Relaxed structures: F-43m InSb(100) on P4/nmm ThOS(001)

4 cells of InSb(100) on 5 of ThOS(001), with [01-1] along [120]; the film is strained by −3.9% and −3.9% in the plane and +4.5% along its normal. The learned potential PET-MAD placed the film on the substrate, for up to three pairs of terminations. DFT then relaxed up to 6 Å on each side of the interface, with the rest of the substrate held and the rest of the film rigid, and the same atoms of each slab alone.

The interface (28 In, 40 O, 40 S, 28 Sb and 40 Th atoms), relaxed in r2SCAN+rVV10:
176
Lattice="3.9669 7.9338 0 -7.9338 3.9669 0 0 0 64" pbc="T T F"
S -5.957 3.97 6.996
S -1.99 3.97 6.996
S 1.977 3.97 6.996
S -1.99 7.937 6.996
S 1.977 7.937 6.996
Th -0.001 1.981 8.126
Th -3.968 5.948 8.126
Th -0.001 5.948 8.126
Th -3.968 9.915 8.126
Th -0.001 9.915 8.126
O -1.981 1.984 9.457
O -7.931 3.967 9.456
O -3.965 3.967 9.456
O 0.002 3.967 9.456
O -5.948 5.951 9.457
O -1.981 5.951 9.457
O 1.986 5.951 9.457
O -3.965 7.934 9.456
O 0.002 7.934 9.456
O -1.981 9.918 9.457
Th -5.95 3.969 10.797
Th -1.983 3.969 10.797
Th 1.984 3.969 10.797
Th -1.983 7.935 10.797
Th 1.984 7.935 10.797
S -3.967 1.983 11.884
S 0 1.983 11.884
S -3.967 5.95 11.884
S 0 5.95 11.884
S -3.967 9.917 11.884
S -5.95 3.967 13.76
S -1.983 3.967 13.76
S 1.983 3.967 13.76
S -1.983 7.934 13.76
S 1.983 7.934 13.76
Th -3.967 1.983 14.847
Th 0 1.983 14.847
Th -3.967 5.95 14.847
Th 0 5.95 14.847
Th -3.967 9.917 14.847
O 0 0 16.198
O -1.983 1.983 16.198
O -3.967 3.967 16.198
O 0 3.967 16.198
O -5.95 5.95 16.198
O -1.983 5.95 16.198
O 1.983 5.95 16.198
O -3.967 7.934 16.198
O 0 7.934 16.198
O -1.983 9.917 16.198
Th -5.95 3.967 17.549
Th -1.983 3.967 17.549
Th 1.983 3.967 17.549
Th -1.983 7.934 17.549
Th 1.983 7.934 17.549
S -3.967 1.983 18.637
S 0 1.983 18.637
S -3.967 5.95 18.637
S 0 5.95 18.637
S -3.967 9.917 18.637
S -5.95 3.967 20.513
S -1.983 3.967 20.513
S 1.983 3.967 20.513
S -1.983 7.934 20.513
S 1.983 7.934 20.513
Th -3.967 1.983 21.6
Th 0 1.983 21.6
Th -3.967 5.95 21.6
Th 0 5.95 21.6
Th -3.967 9.917 21.6
O 0 0 22.951
O -1.983 1.983 22.951
O -3.967 3.967 22.951
O 0 3.967 22.951
O -5.95 5.95 22.951
O -1.983 5.95 22.951
O 1.983 5.95 22.951
O -3.967 7.934 22.951
O 0 7.934 22.951
O -1.983 9.917 22.951
Th -5.95 3.967 24.302
Th -1.983 3.967 24.302
Th 1.983 3.967 24.302
Th -1.983 7.934 24.302
Th 1.983 7.934 24.302
S -3.967 1.983 25.39
S 0 1.983 25.39
S -3.967 5.95 25.39
S 0 5.95 25.39
S -3.967 9.917 25.39
S -5.95 3.967 27.266
S -1.983 3.967 27.266
S 1.983 3.967 27.266
S -1.983 7.934 27.266
S 1.983 7.934 27.266
Th -3.967 1.997 28.337
Th 0 5.936 28.338
Th -3.966 9.918 28.339
Th 0.016 1.984 28.353
Th -3.983 5.95 28.354
O 0.001 7.933 29.633
O 0.009 0.021 29.712
O -1.973 1.991 29.684
O 0.009 3.948 29.708
O -3.975 3.985 29.714
O -1.996 5.942 29.683
O 2.002 5.939 29.665
O -3.974 7.916 29.712
O -1.999 9.93 29.665
O -5.949 5.951 29.776
Th -1.983 3.968 31.019
Th -1.964 7.947 30.984
Th 1.964 7.92 30.984
Th -5.96 3.935 31.088
Th 1.995 4 31.085
S 0.047 5.984 32.076
S -0.048 9.867 32.087
S -3.963 9.923 32.159
S -0.08 2.017 32.252
S -3.884 5.928 32.263
In -0.756 1.286 34.921
In -3.184 6.79 34.91
Sb -6.328 3.779 35.223
Sb -5.554 8.251 35.221
Sb -3.293 2.331 35.43
Sb -0.627 5.808 35.442
In -3.964 9.989 36.939
In -5.934 6.017 37.012
In 0.013 8.039 37.119
In -1.958 4.06 37.247
Sb 0.071 3.008 38.829
Sb -3.997 5.09 38.831
Sb 2.048 7.035 38.771
Sb -2.03 9.01 38.775
In -0.976 1.077 40.501
In -4.943 3.06 40.501
In 1.007 5.044 40.501
In -2.96 7.027 40.501
Sb -2.96 2.069 42.206
Sb -6.927 4.052 42.206
Sb -0.976 6.036 42.206
Sb -4.943 8.019 42.206
In -1.968 4.052 43.911
In -5.935 6.036 43.911
In 0.015 8.019 43.911
In -3.952 10.002 43.911
Sb 0.015 3.06 45.616
Sb -3.952 5.044 45.616
Sb 1.999 7.027 45.616
Sb -1.968 9.011 45.616
In -0.976 1.077 47.321
In -4.943 3.06 47.321
In 1.007 5.044 47.321
In -2.96 7.027 47.321
Sb -2.96 2.069 49.026
Sb -6.927 4.052 49.026
Sb -0.976 6.036 49.026
Sb -4.943 8.019 49.026
In -1.968 4.052 50.731
In -5.935 6.036 50.731
In 0.015 8.019 50.731
In -3.952 10.002 50.731
Sb 0.06 3.038 52.429
Sb -3.995 5.067 52.429
Sb 1.955 7.05 52.429
Sb -1.924 8.988 52.429
In -0.912 1.057 54.153
In -4.886 3.02 54.154
In 1.065 5.003 54.154
In -2.896 7.008 54.153
Sb -2.586 2.717 55.895
Sb -1.272 5.354 55.887
Sb -4.569 8.668 55.895
Sb -3.256 11.304 55.887
In -4.371 5.182 57.014
In 1.58 7.166 57.014

The strained slab of F-43m InSb(100) alone (28 In and 28 Sb atoms), relaxed in r2SCAN+rVV10:
56
Lattice="3.9669 7.9338 0 -7.9338 3.9669 0 0 0 35.84" pbc="T T F"
In -0.977 1.076 6.95
In -2.961 7.026 6.951
Sb -3.43 2.302 7.061
Sb -6.458 3.817 7.063
Sb -0.508 5.8 7.063
Sb -5.413 8.252 7.061
In -1.969 4.05 8.844
In -5.936 6.035 8.844
In 0.015 8.019 8.844
In -3.953 10.001 8.844
Sb 0.005 3.042 10.573
Sb -3.943 5.063 10.573
Sb 2.008 7.046 10.573
Sb -1.978 8.992 10.573
In -0.978 1.078 12.275
In -4.945 3.061 12.275
In 1.005 5.045 12.275
In -2.962 7.028 12.275
Sb -2.962 2.07 13.98
Sb -6.929 4.053 13.98
Sb -0.978 6.037 13.98
Sb -4.945 8.02 13.98
In -1.97 4.053 15.685
In -5.937 6.037 15.685
In 0.014 8.02 15.685
In -3.953 10.003 15.685
Sb 0.014 3.061 17.39
Sb -3.953 5.045 17.39
Sb 1.997 7.028 17.39
Sb -1.97 9.012 17.39
In -0.978 1.078 19.095
In -4.945 3.061 19.095
In 1.005 5.045 19.095
In -2.962 7.028 19.095
Sb -2.962 2.07 20.8
Sb -6.929 4.053 20.8
Sb -0.978 6.037 20.8
Sb -4.945 8.02 20.8
In -1.97 4.053 22.505
In -5.937 6.037 22.505
In 0.014 8.02 22.505
In -3.953 10.003 22.505
Sb 0.058 3.039 24.202
Sb -3.997 5.068 24.202
Sb 1.953 7.051 24.202
Sb -1.925 8.989 24.202
In -0.914 1.058 25.927
In -4.887 3.021 25.927
In 1.063 5.004 25.927
In -2.898 7.008 25.927
Sb -2.588 2.718 27.669
Sb -1.274 5.355 27.661
Sb -4.571 8.668 27.669
Sb -3.257 11.305 27.661
In -4.372 5.183 28.788
In 1.578 7.167 28.788

The interface (28 In, 40 O, 40 S, 28 Sb and 40 Th atoms), relaxed in r2SCAN+rVV10:
176
Lattice="3.9669 7.9338 0 -7.9338 3.9669 0 0 0 64" pbc="T T F"
S -5.957 3.97 6.838
S -1.99 3.97 6.838
S 1.977 3.97 6.838
S -1.99 7.937 6.838
S 1.977 7.937 6.838
Th -0.001 1.981 7.967
Th -3.968 5.948 7.967
Th -0.001 5.948 7.967
Th -3.968 9.915 7.967
Th -0.001 9.915 7.967
O -1.981 1.984 9.298
O -7.931 3.967 9.297
O -3.965 3.967 9.297
O 0.002 3.967 9.297
O -5.948 5.951 9.298
O -1.981 5.951 9.298
O 1.986 5.951 9.298
O -3.965 7.934 9.297
O 0.002 7.934 9.297
O -1.981 9.918 9.298
Th -5.95 3.969 10.638
Th -1.983 3.969 10.638
Th 1.984 3.969 10.638
Th -1.983 7.935 10.638
Th 1.984 7.935 10.638
S -3.967 1.983 11.725
S 0 1.983 11.725
S -3.967 5.95 11.725
S 0 5.95 11.725
S -3.967 9.917 11.725
S -5.95 3.967 13.601
S -1.983 3.967 13.601
S 1.983 3.967 13.601
S -1.983 7.934 13.601
S 1.983 7.934 13.601
Th -3.967 1.983 14.689
Th 0 1.983 14.689
Th -3.967 5.95 14.689
Th 0 5.95 14.689
Th -3.967 9.917 14.689
O 0 0 16.04
O -1.983 1.983 16.04
O -3.967 3.967 16.04
O 0 3.967 16.04
O -5.95 5.95 16.04
O -1.983 5.95 16.04
O 1.983 5.95 16.04
O -3.967 7.934 16.04
O 0 7.934 16.04
O -1.983 9.917 16.04
Th -5.95 3.967 17.391
Th -1.983 3.967 17.391
Th 1.983 3.967 17.391
Th -1.983 7.934 17.391
Th 1.983 7.934 17.391
S -3.967 1.983 18.478
S 0 1.983 18.478
S -3.967 5.95 18.478
S 0 5.95 18.478
S -3.967 9.917 18.478
S -5.95 3.967 20.354
S -1.983 3.967 20.354
S 1.983 3.967 20.354
S -1.983 7.934 20.354
S 1.983 7.934 20.354
Th -3.967 1.983 21.442
Th 0 1.983 21.442
Th -3.967 5.95 21.442
Th 0 5.95 21.442
Th -3.967 9.917 21.442
O 0 0 22.793
O -1.983 1.983 22.793
O -3.967 3.967 22.793
O 0 3.967 22.793
O -5.95 5.95 22.793
O -1.983 5.95 22.793
O 1.983 5.95 22.793
O -3.967 7.934 22.793
O 0 7.934 22.793
O -1.983 9.917 22.793
Th -5.95 3.967 24.144
Th -1.983 3.967 24.144
Th 1.983 3.967 24.144
Th -1.983 7.934 24.144
Th 1.983 7.934 24.144
S -3.967 1.983 25.231
S 0 1.983 25.231
S -3.967 5.95 25.231
S 0 5.95 25.231
S -3.967 9.917 25.231
S -5.95 3.967 27.107
S -1.983 3.967 27.107
S 1.983 3.967 27.107
S -1.983 7.934 27.107
S 1.983 7.934 27.107
Th 0.001 1.994 28.145
Th 0.007 5.951 28.15
Th -3.974 1.988 28.157
Th -3.958 5.94 28.159
Th -3.952 9.918 28.155
O -1.977 2.004 29.545
O -7.927 3.971 29.54
O -5.962 5.945 29.51
O -1.967 5.939 29.535
O 1.994 5.949 29.528
O -3.97 7.935 29.52
O 0.021 7.951 29.523
O -3.953 3.947 29.562
O 0.003 3.98 29.555
O -1.974 9.922 29.58
Th -5.922 7.888 30.822
Th 2.005 7.952 30.793
Th -5.938 3.986 30.893
Th -1.992 3.986 30.877
Th -1.986 7.912 30.869
S -0.01 2.033 32.049
S -4.007 5.954 31.985
S 0.121 5.993 31.979
S -4.001 9.893 32.03
S 0.064 9.878 32.102
Sb -1.05 7.054 33.98
Sb -6.704 4.508 34.191
In -4.304 9.326 34.638
In -3.229 1.854 34.726
In -1.936 4.451 34.691
In -5.681 6.851 35.346
Sb 2.625 7.967 36.002
Sb -1.73 10.239 36.116
Sb 0.167 4.188 36.617
Sb -3.396 5.987 36.646
In -0.676 1.98 38.08
In 1.385 6.294 38.072
In -2.563 8.203 38.141
In -4.665 4.044 38.176
Sb -2.667 3.053 39.829
Sb -6.633 5.036 39.829
Sb -0.683 7.02 39.829
Sb -4.65 9.003 39.829
In -1.675 5.036 41.534
In -5.642 7.02 41.534
In 0.309 9.003 41.534
In -3.658 10.987 41.534
Sb 0.309 4.045 43.239
Sb -3.658 6.028 43.239
Sb 2.292 8.012 43.239
Sb -1.675 9.995 43.239
In -0.683 2.061 44.944
In -4.65 4.045 44.944
In 1.3 6.028 44.944
In -2.667 8.012 44.944
Sb -2.667 3.053 46.649
Sb -6.633 5.036 46.649
Sb -0.683 7.02 46.649
Sb -4.65 9.003 46.649
In -1.675 5.036 48.354
In -5.642 7.02 48.354
In 0.309 9.003 48.354
In -3.658 10.987 48.354
Sb 0.309 4.045 50.059
Sb -3.658 6.028 50.059
Sb 2.292 8.012 50.059
Sb -1.675 9.995 50.059
In -0.681 2.082 51.745
In -2.665 8.032 51.745
In -4.665 4.025 51.769
In 1.285 6.009 51.769
Sb -2.627 3.107 53.482
Sb -6.623 5.105 53.48
Sb -0.673 7.088 53.48
Sb -4.611 9.058 53.482
In -2.115 5.346 55.112
In -5.141 6.856 55.114
In 0.81 8.839 55.114
In -4.099 11.297 55.112
Sb -3.795 5.765 57.23
Sb 2.155 7.749 57.23

The strained slab of F-43m InSb(100) alone (28 In and 28 Sb atoms), relaxed in r2SCAN+rVV10:
56
Lattice="3.9669 7.9338 0 -7.9338 3.9669 0 0 0 38.4" pbc="T T F"
Sb -1.107 7.272 7.145
In -3.83 8.34 7.926
In -5.976 6.232 8.124
Sb -3.287 11.162 8.861
In 0.279 8.546 9.126
In -1.368 5.508 9.331
Sb 0.699 3.934 10.381
Sb -3.854 6.156 10.444
Sb 2.572 7.969 10.656
Sb -1.471 10.096 10.727
In -0.5 2.221 12.248
In -2.59 7.96 12.238
In -4.443 4.217 12.341
In 1.388 5.928 12.254
Sb -2.54 3.071 13.978
Sb -6.507 5.054 13.978
Sb -0.556 7.038 13.978
Sb -4.523 9.021 13.978
In -1.548 5.054 15.683
In -5.515 7.038 15.683
In 0.435 9.021 15.683
In -3.532 11.005 15.683
Sb 0.435 4.063 17.388
Sb -3.532 6.046 17.388
Sb 2.419 8.03 17.388
Sb -1.548 10.013 17.388
In -0.556 2.079 19.093
In -4.523 4.063 19.093
In 1.427 6.046 19.093
In -2.54 8.03 19.093
Sb -2.54 3.071 20.798
Sb -6.507 5.054 20.798
Sb -0.556 7.038 20.798
Sb -4.523 9.021 20.798
In -1.548 5.054 22.503
In -5.515 7.038 22.503
In 0.435 9.021 22.503
In -3.532 11.005 22.503
Sb 0.435 4.063 24.208
Sb -3.532 6.046 24.208
Sb 2.419 8.03 24.208
Sb -1.548 10.013 24.208
In -0.555 2.1 25.893
In -4.538 4.043 25.917
In 1.412 6.027 25.917
In -2.538 8.05 25.893
Sb -2.5 3.126 27.631
Sb -6.496 5.123 27.629
Sb -0.546 7.106 27.629
Sb -4.484 9.076 27.631
In -1.989 5.364 29.261
In -5.014 6.874 29.263
In 0.936 8.857 29.263
In -3.972 11.315 29.261
Sb -3.669 5.783 31.378
Sb 2.282 7.767 31.378
